Computed properties of CaCuRuGe2 (I-4m2)

CaCuRuGe2 was modelled from CaCoRuGe2 (I-4m2; itself a constructed crystal) by replacing Co by Cu.

Structure relaxed by r2SCAN in our DFT code. Relaxed separately: PBEsol (our DFT code).

Computing times, on virtual CPUs of a shared AMD EPYC server
Method | k-points | One run
r2SCAN (our DFT code) | 9×9×9 | 59 s on 1 CPU
PBEsol (our DFT code) | 9×9×9 | 45 s on 1 CPU
SCAN (GPAW) | 9×9×9 | not given
HSE06 (our DFT code) | 7×7×7 | 59 s on 4 CPUs
HSE12 (our DFT code) | 7×7×7 | 60 s on 4 CPUs
PBEsol+DMFT (w2dynamics) | 12×12×12 | not given
One run is the wall time to compute the 5-atom cell from scratch, at fixed geometry with those k-points, plus any analysis of its bands, orbitals and charges, which differs between methods. DMFT's k-points and times are for primitive cells, which can have fewer atoms, and one run covers its bands and all the iterations of its loop.

The plasma energy is the unscreened one, from the bands' slopes on the Fermi surface, which was sampled on a fine grid of its own, and not on the k-mesh. It is not the plasmon's energy, which is shifted by transitions between bands. Among metals that have been measured, Drude fits to optical data mostly come within 10% of such values for simple and noble metals. They are up to about 40% lower for transition metals and their compounds, and lower still for strongly correlated ones. The mean over directions is a root mean square. The resistivity is only the part that phonons cause in a perfect, ordered crystal, by the Boltzmann equation with harmonic phonons and no thermal expansion. In tests, half of 74 compounds measured 1.1 to 2 times r2SCAN's value, or 1.2 to 2.1 times PBEsol's, in part from their defects. A quarter measured more, carbides often several times as much, and a few about a third less than was computed. The mean over directions is the inverse of the mean conductivity, and is near a polycrystal's value.

data_CaCuRuGe2
_symmetry_space_group_name_H-M 'I-4m2'
_symmetry_Int_Tables_number 119
_cell_length_a 4.063
_cell_length_b 4.063
_cell_length_c 10.633
_cell_angle_alpha 90
_cell_angle_beta 90
_cell_angle_gamma 90
loop_
_atom_site_label
_atom_site_fract_x
_atom_site_fract_y
_atom_site_fract_z
Ca1 0 0 0
Cu1 0 0.5 0.25
Ge1 0 0 0.3764
Ru1 0.5 0 0.25

Property | r2SCAN | PBEsol
Formation energy (eV/atom) | −0.427 | −0.407
Volume per atom (Å³) | 17.56 | 17.21
Resistivity from phonons at 300 K (mean over directions), in μΩ cm | 30.9 | 31.6
Drude plasma energy (mean over directions), in eV | 4.01 | 3.91

It has no band gap in r2SCAN. It has none in HSE06 or HSE12 either. GAM in the program VASP disagrees on the formation energy, giving −0.093 eV/atom. Dynamical mean-field theory (PBEsol+DMFT in w2dynamics; U = 4.7 eV and J = 0.62 eV on Ru d) describes the paramagnet at 600 K. Such results depend on U and J. The paramagnet is a Fermi liquid. It has a mass enhancement of 1.1 and no large unscreened d moment.

At 0 K, r2SCAN finds no imaginary vibration in a supercell of 320 atoms.